Relaxed structures: P43212 Cu2S(102) on P-6m2 InSe(0001)

1 cell of Cu2S(102) on 4 of InSe(0001), with [010] along [11-20]; the film is strained by +2.1% and +1.5% in the plane and −2.8% along its normal. The learned potential PET-MAD placed the film on the substrate, for up to three pairs of terminations. DFT then relaxed up to 6 Å on each side of the interface, with the rest of the substrate held and the rest of the film rigid, and the same atoms of each slab alone.

The interface (56 Cu, 32 In, 28 S and 32 Se atoms), relaxed in r2SCAN+rVV10:
148
Lattice="4.026 0 0 0 13.9464 0 0 0 67.2" pbc="T T F"
Se 0.005 0.007 7.198
Se 2.018 3.493 7.198
Se 0.005 6.98 7.198
Se 2.018 10.467 7.198
In 0.005 2.331 8.469
In 2.018 5.817 8.469
In 0.005 9.304 8.469
In 2.018 12.79 8.469
In 0 2.324 11.259
In 2.013 5.811 11.259
In 0 9.298 11.259
In 2.013 12.784 11.259
Se 0 0 12.527
Se 2.013 3.487 12.527
Se 0 6.973 12.527
Se 2.013 10.46 12.527
Se 2.013 1.162 15.648
Se 0 4.649 15.648
Se 2.013 8.135 15.648
Se 0 11.622 15.648
In 0 0 16.916
In 2.013 3.487 16.916
In 0 6.973 16.916
In 2.013 10.46 16.916
In 0 0 19.704
In 2.013 3.487 19.704
In 0 6.973 19.704
In 2.013 10.46 19.704
Se 2.013 1.162 20.972
Se 0 4.649 20.972
Se 2.013 8.135 20.972
Se 0 11.622 20.972
Se 0 0 24.094
Se 2.013 3.487 24.094
Se 0 6.973 24.094
Se 2.013 10.46 24.094
In 0 2.324 25.361
In 2.013 5.811 25.361
In 0 9.298 25.361
In 2.013 12.784 25.361
In 0 2.324 28.149
In 2.013 5.811 28.149
In 0 9.298 28.149
In 2.013 12.784 28.149
Se 0 0 29.417
Se 2.013 3.487 29.417
Se 0 6.973 29.417
Se 2.013 10.46 29.417
Se 2.013 1.162 32.539
Se 0 4.649 32.539
Se 2.013 8.135 32.539
Se 0 11.622 32.539
In 0.001 0.001 33.799
In 2.015 3.487 33.806
In 0.001 6.973 33.787
In 2.011 10.461 33.813
In 2.03 3.472 36.612
In 0.014 6.969 36.569
In 1.963 10.479 36.615
In 4.021 13.919 36.588
Se 2.017 1.141 37.878
Se 0.022 4.666 37.886
Se 2.022 8.109 37.861
Se 3.969 11.625 37.901
Cu 1.469 7.714 40.248
Cu 2.49 0.831 40.356
Cu 0.153 5.086 40.364
Cu 3.721 11.73 40.627
S 0.026 2.373 40.734
S 0.137 9.448 40.681
S 1.736 12.757 40.814
Cu 2.052 3.396 41.142
S 2.168 5.769 41.05
Cu 3.487 7.594 41.814
Cu 2.177 9.781 41.754
Cu 0.506 0.453 41.958
Cu 2.349 12.171 42.914
Cu 0.123 2.907 42.969
Cu 1.365 5.194 43.172
S 0.017 6.897 43.919
Cu 3.811 9.211 43.866
S 1.811 10.239 44.01
S 3.697 13.756 43.993
S 2.128 3.227 44.053
Cu 1.667 0.938 44.206
Cu 3.324 4.984 44.901
Cu 0.656 11.904 44.93
Cu 1.99 7.269 44.952
Cu 4.003 0.622 46.133
Cu 1.323 2.896 46.188
Cu 2.674 9.913 46.162
S 4.016 4.558 47.038
Cu 4.021 6.853 47.111
S 1.988 7.964 47.128
S 4 11.5 47.104
Cu 2.005 12.611 47.118
S 2.004 0.963 47.188
Cu 3.324 2.63 48.041
Cu 1.99 4.914 48.092
Cu 0.656 9.549 48.07
Cu 1.323 0.542 49.327
Cu 2.674 7.558 49.302
Cu 4.003 12.214 49.273
S 4.016 2.203 50.178
S 4 9.146 50.244
Cu 4.021 4.499 50.251
S 1.988 5.61 50.267
Cu 2.005 10.257 50.257
S 2.004 12.555 50.327
Cu 3.324 0.276 51.181
Cu 1.99 2.56 51.231
Cu 0.656 7.195 51.209
Cu 2.674 5.204 52.441
Cu 4.003 9.86 52.413
Cu 1.323 12.134 52.467
S 4.016 13.795 53.318
Cu 4.021 2.144 53.391
S 1.988 3.255 53.407
S 4 6.792 53.384
Cu 2.005 7.902 53.397
S 2.004 10.201 53.467
Cu 0.656 4.84 54.349
Cu 3.324 11.868 54.321
Cu 1.99 0.205 54.371
Cu 2.674 2.85 55.581
Cu 4.003 7.505 55.552
Cu 1.323 9.779 55.607
Cu 3.604 13.773 56.373
S 1.626 1.001 56.485
Cu 1.971 5.472 56.519
S 0.1 11.505 56.458
S 3.964 4.41 56.552
S 2 7.816 56.559
Cu 3.387 9.496 57.356
Cu 2.113 11.834 57.568
Cu 0.122 2.434 57.737
Cu 2.463 0.576 58.544
Cu 1.24 6.973 58.507
Cu 3.732 4.827 58.805
Cu 0.076 11.435 59.156
Cu 1.823 3.07 59.635
S 0.069 8.953 59.563
Cu 2.077 9.948 59.564
S 2.08 12.411 59.841
S 3.818 2.004 59.93
Cu 0.423 13.855 59.85
S 1.766 5.348 60.002
Cu 3.253 6.977 59.968

The strained slab of P43212 Cu2S(102) alone (56 Cu and 28 S atoms), relaxed in r2SCAN+rVV10:
84
Lattice="4.026 0 0 0 13.9464 0 0 0 33.6" pbc="T T F"
S 3.776 9.392 7.046
Cu 1.197 7.738 7.078
S 1.804 12.739 7.107
S 0.031 2.343 7.166
Cu 2.43 0.878 7.255
Cu 3.847 11.645 7.432
Cu 0.045 4.78 7.458
S 2.06 5.78 7.475
Cu 2.056 3.289 7.873
Cu 1.728 9.864 8.255
Cu 0.43 0.087 8.513
Cu 3.213 7.735 8.532
Cu 2.169 12.257 9.301
Cu 0.082 2.873 9.45
Cu 1.359 5.214 9.681
S 4 6.903 10.485
Cu 3.935 9.254 10.473
S 1.907 10.31 10.51
Cu 1.564 0.941 10.642
S 2.094 3.219 10.588
S 3.608 13.73 10.579
Cu 3.307 4.959 11.446
Cu 1.974 7.243 11.497
Cu 0.64 11.878 11.475
Cu 3.987 0.596 12.678
Cu 1.306 2.87 12.732
Cu 2.657 9.887 12.707
S 4 4.532 13.583
S 3.984 11.475 13.649
S 1.988 0.938 13.733
Cu 4.005 6.827 13.656
S 1.972 7.938 13.672
Cu 1.989 12.585 13.662
Cu 3.307 2.604 14.586
Cu 1.974 4.888 14.637
Cu 0.64 9.524 14.615
Cu 2.657 7.533 15.847
Cu 3.987 12.188 15.818
Cu 1.306 0.516 15.872
S 4 2.177 16.723
Cu 4.005 4.473 16.796
S 1.972 5.584 16.812
S 3.984 9.12 16.789
Cu 1.989 10.231 16.802
S 1.988 12.53 16.872
Cu 3.307 0.25 17.726
Cu 1.974 2.534 17.776
Cu 0.64 7.169 17.754
Cu 2.657 5.178 18.986
Cu 3.987 9.834 18.957
Cu 1.306 12.108 19.012
Cu 4.005 2.119 19.936
S 3.984 6.766 19.928
Cu 1.989 7.877 19.942
S 4 13.769 19.863
S 1.972 3.23 19.952
S 1.988 10.175 20.012
Cu 1.974 0.18 20.916
Cu 0.64 4.815 20.894
Cu 3.307 11.842 20.865
Cu 2.657 2.824 22.126
Cu 3.987 7.48 22.097
Cu 1.306 9.754 22.152
Cu 3.587 13.748 22.918
S 1.61 0.976 23.03
S 0.084 11.479 23.003
S 3.947 4.384 23.097
Cu 1.955 5.446 23.064
S 1.984 7.79 23.104
Cu 3.371 9.47 23.901
Cu 2.097 11.808 24.113
Cu 0.106 2.409 24.282
Cu 2.447 0.55 25.089
Cu 1.224 6.948 25.052
Cu 3.716 4.801 25.35
Cu 0.06 11.409 25.701
S 0.052 8.927 26.108
Cu 2.061 9.923 26.108
Cu 1.807 3.044 26.18
S 2.064 12.385 26.386
Cu 0.407 13.829 26.395
S 3.802 1.978 26.475
S 1.749 5.322 26.547
Cu 3.237 6.951 26.513
